Relaxed crystal structures

CoIr4 (R-3m), relaxed in r2SCAN:
{"group": "R-3m", "cell": {"a": 2.696, "c": 32.542}, "sites": [["Co", "3a", 0, 0, 0], ["Ir", "6c", 0, 0, 0.2007], ["Ir", "6c", 0, 0, 0.3969]]}

La4Ru (Pbcm), relaxed in r2SCAN:
{"group": "Pbcm", "cell": {"a": 6.643, "b": 7.356, "c": 13.605}, "sites": [["La", "4c", 0.5973, 0.25, 0], ["La", "8e", 0.0764, 0.1003, 0.1205], ["La", "4d", 0.5943, 0.9834, 0.25], ["Ru", "4d", 0.2026, 0.7868, 0.25]]}
